Relaxed crystal structures

Be2CrF7 (R-3m), relaxed in r2SCAN+U:
{"group": "R-3m", "cell": {"a": 5.215, "c": 18.9}, "sites": [["Cr", "3a", 0, 0, 0], ["Be", "6c", 0, 0, 0.4187], ["F", "3b", 0, 0, 0.5], ["F", "18h", 0.1713, 0.8287, 0.0587]]}

Be2CrF7 (R-3), relaxed in r2SCAN+U:
{"group": "R-3", "cell": {"a": 4.867, "c": 19.005}, "sites": [["Cr", "3a", 0, 0, 0], ["Be", "6c", 0, 0, 0.4192], ["F", "3b", 0, 0, 0.5], ["F", "18f", 0.2848, 0.9403, 0.0586]]}

GdCrF6 (Fm-3m), relaxed in r2SCAN+U:
{"group": "Fm-3m", "cell": {"a": 8.247}, "sites": [["Cr", "4a", 0, 0, 0], ["Gd", "4b", 0.5, 0.5, 0.5], ["F", "24e", 0.2314, 0, 0]]}

Cr3F8 (Cmmm), relaxed in r2SCAN+U:
{"group": "Cmmm", "cell": {"a": 7.363, "b": 12.826, "c": 3.807}, "sites": [["Cr", "2b", 0.5, 0, 0], ["Cr", "4e", 0.25, 0.25, 0], ["F", "4f", 0.25, 0.25, 0.5], ["F", "4i", 0, 0.2097, 0], ["F", "8p", 0.3144, 0.1063, 0]]}
